Relaxed crystal structures

SrLa3Sb4 (Cmmm), relaxed in r2SCAN+rVV10:
{"group": "Cmmm", "cell": {"a": 13.138, "b": 9.298, "c": 4.636}, "sites": [["Sr", "2a", 0, 0, 0], ["La", "2b", 0.5, 0, 0], ["La", "4f", 0.25, 0.25, 0.5], ["Sb", "4g", 0.2531, 0, 0], ["Sb", "4j", 0, 0.257, 0.5]]}

SrLa3Si4 (Imm2), relaxed in r2SCAN+rVV10:
{"group": "Imm2", "cell": {"a": 4.593, "b": 8.001, "c": 11.324}, "sites": [["Sr", "2a", 0, 0, 0.138], ["La", "2b", 0, 0.5, 0.1356], ["La", "4d", 0, 0.2491, 0.8524], ["Si", "2a", 0, 0, 0.4302], ["Si", "2b", 0, 0.5, 0.4225], ["Si", "4d", 0, 0.2479, 0.5579]]}

SrY3Si4 (Imm2), relaxed in r2SCAN+rVV10:
{"group": "Imm2", "cell": {"a": 4.36, "b": 7.79, "c": 10.765}, "sites": [["Sr", "2a", 0, 0, 0.138], ["Y", "2b", 0, 0.5, 0.1338], ["Y", "4d", 0, 0.2493, 0.855], ["Si", "2a", 0, 0, 0.4249], ["Si", "2b", 0, 0.5, 0.4091], ["Si", "4d", 0, 0.2422, 0.5635]]}

SrTi3Sb4 (Fmmm), relaxed in r2SCAN:
{"group": "Fmmm", "cell": {"a": 5.904, "b": 10.21, "c": 25.186}, "sites": [["Sr", "8i", 0, 0, 0.6968], ["Ti", "8i", 0, 0, 0.0866], ["Ti", "16j", 0.25, 0.25, 0.0896], ["Sb", "16m", 0, 0.1608, 0.1766], ["Sb", "8h", 0, 0.1708, 0], ["Sb", "8i", 0, 0, 0.5648]]}

SrY3Si4 (P-1), relaxed in r2SCAN+rVV10:
{"group": "P-1", "cell": {"a": 8.753, "b": 6.968, "c": 7.771, "alpha": 56.3, "beta": 89.94, "gamma": 71.54}, "sites": [["Sr", "2i", 0.1764, 0.2946, 0.9787], ["Y", "2i", 0.6792, 0.2745, 0.9862], ["Y", "2i", 0.1823, 0.2792, 0.4863], ["Y", "2i", 0.6785, 0.279, 0.486], ["Si", "2i", 0.9579, 0.1601, 0.7905], ["Si", "2i", 0.9654, 0.1275, 0.312], ["Si", "2i", 0.4645, 0.1479, 0.7966], ["Si", "2i", 0.465, 0.1501, 0.3043]]}

SrY3Si4 (Pmmn), relaxed in r2SCAN+rVV10:
{"group": "Pmmn", "origin": 2, "cell": {"a": 4.354, "b": 3.863, "c": 21.751}, "sites": [["Sr", "2a", 0.25, 0.25, 0.0589], ["Y", "2b", 0.25, 0.75, 0.2054], ["Y", "2b", 0.25, 0.75, 0.6883], ["Y", "2a", 0.25, 0.25, 0.5533], ["Si", "2a", 0.25, 0.25, 0.8934], ["Si", "2b", 0.25, 0.75, 0.824], ["Si", "2b", 0.25, 0.75, 0.3427], ["Si", "2a", 0.25, 0.25, 0.4161]]}

SrZr3Sb4 (Fmmm), relaxed in r2SCAN:
{"group": "Fmmm", "cell": {"a": 6.235, "b": 10.824, "c": 25.631}, "sites": [["Sr", "8i", 0, 0, 0.6978], ["Zr", "8i", 0, 0, 0.0874], ["Zr", "16j", 0.25, 0.25, 0.0928], ["Sb", "16m", 0, 0.1574, 0.1823], ["Sb", "8h", 0, 0.1746, 0], ["Sb", "8i", 0, 0, 0.5679]]}

SrY3Si4 (Cmcm), relaxed in r2SCAN+rVV10:
{"group": "Cmcm", "cell": {"a": 8.847, "b": 21.384, "c": 3.858}, "sites": [["Sr", "4c", 0, 0.0709, 0.25], ["Y", "4c", 0, 0.5709, 0.25], ["Y", "8g", 0.2476, 0.319, 0.25], ["Si", "8g", 0.2649, 0.9636, 0.25], ["Si", "4c", 0, 0.2161, 0.25], ["Si", "4c", 0, 0.7101, 0.25]]}

SrSm3Si4 (Cmcm), relaxed in r2SCAN:
{"group": "Cmcm", "cell": {"a": 8.979, "b": 21.886, "c": 3.917}, "sites": [["Sr", "4c", 0, 0.0712, 0.25], ["Sm", "4c", 0, 0.5717, 0.25], ["Sm", "8g", 0.2481, 0.3194, 0.25], ["Si", "8g", 0.2623, 0.9653, 0.25], ["Si", "4c", 0, 0.2171, 0.25], ["Si", "4c", 0, 0.7125, 0.25]]}

SrY3Si4 (P21/m), relaxed in r2SCAN:
{"group": "P2_1/m", "cell": {"a": 17.733, "b": 3.875, "c": 5.774, "beta": 112.02}, "sites": [["Sr", "2e", 0.036, 0.25, 0.2833], ["Y", "2e", 0.2949, 0.25, 0.2859], ["Y", "2e", 0.5337, 0.25, 0.2795], ["Y", "2e", 0.774, 0.25, 0.2748], ["Si", "2e", 0.1225, 0.25, 0.8763], ["Si", "2e", 0.3613, 0.25, 0.8511], ["Si", "2e", 0.6019, 0.25, 0.8478], ["Si", "2e", 0.8424, 0.25, 0.8383]]}

SrDy3Si4 (P21/m), relaxed in r2SCAN:
{"group": "P2_1/m", "cell": {"a": 17.685, "b": 3.866, "c": 5.754, "beta": 112.02}, "sites": [["Sr", "2e", 0.0361, 0.25, 0.2837], ["Dy", "2e", 0.2953, 0.25, 0.2864], ["Dy", "2e", 0.5337, 0.25, 0.279], ["Dy", "2e", 0.7735, 0.25, 0.2738], ["Si", "2e", 0.1232, 0.25, 0.877], ["Si", "2e", 0.3614, 0.25, 0.8509], ["Si", "2e", 0.6016, 0.25, 0.8467], ["Si", "2e", 0.8416, 0.25, 0.8366]]}

SrDy3Si4 (P21/m), relaxed in r2SCAN+rVV10:
{"group": "P2_1/m", "cell": {"a": 17.629, "b": 3.854, "c": 5.735, "beta": 112.02}, "sites": [["Sr", "2e", 0.0359, 0.25, 0.2838], ["Dy", "2e", 0.2953, 0.25, 0.2868], ["Dy", "2e", 0.5338, 0.25, 0.2794], ["Dy", "2e", 0.7737, 0.25, 0.2742], ["Si", "2e", 0.1231, 0.25, 0.8766], ["Si", "2e", 0.3614, 0.25, 0.8509], ["Si", "2e", 0.6016, 0.25, 0.8465], ["Si", "2e", 0.8417, 0.25, 0.8362]]}

SrDy3Si4 (Pmmn), relaxed in r2SCAN+rVV10:
{"group": "Pmmn", "origin": 2, "cell": {"a": 4.339, "b": 3.85, "c": 21.695}, "sites": [["Sr", "2a", 0.25, 0.25, 0.0593], ["Dy", "2b", 0.25, 0.75, 0.2062], ["Dy", "2b", 0.25, 0.75, 0.6876], ["Dy", "2a", 0.25, 0.25, 0.5533], ["Si", "2a", 0.25, 0.25, 0.8925], ["Si", "2b", 0.25, 0.75, 0.8229], ["Si", "2b", 0.25, 0.75, 0.3429], ["Si", "2a", 0.25, 0.25, 0.4166]]}

SrDy3Si4 (Pmn21), relaxed in r2SCAN+rVV10:
{"group": "Pmn2_1", "cell": {"a": 3.855, "b": 16.321, "c": 5.736}, "sites": [["Sr", "2a", 0, 0.9639, 0.117], ["Dy", "2a", 0, 0.2266, 0.3982], ["Dy", "2a", 0, 0.4658, 0.128], ["Dy", "2a", 0, 0.7043, 0.3993], ["Si", "2a", 0, 0.8768, 0.6274], ["Si", "2a", 0, 0.1577, 0.882], ["Si", "2a", 0, 0.3988, 0.6401], ["Si", "2a", 0, 0.6381, 0.8853]]}
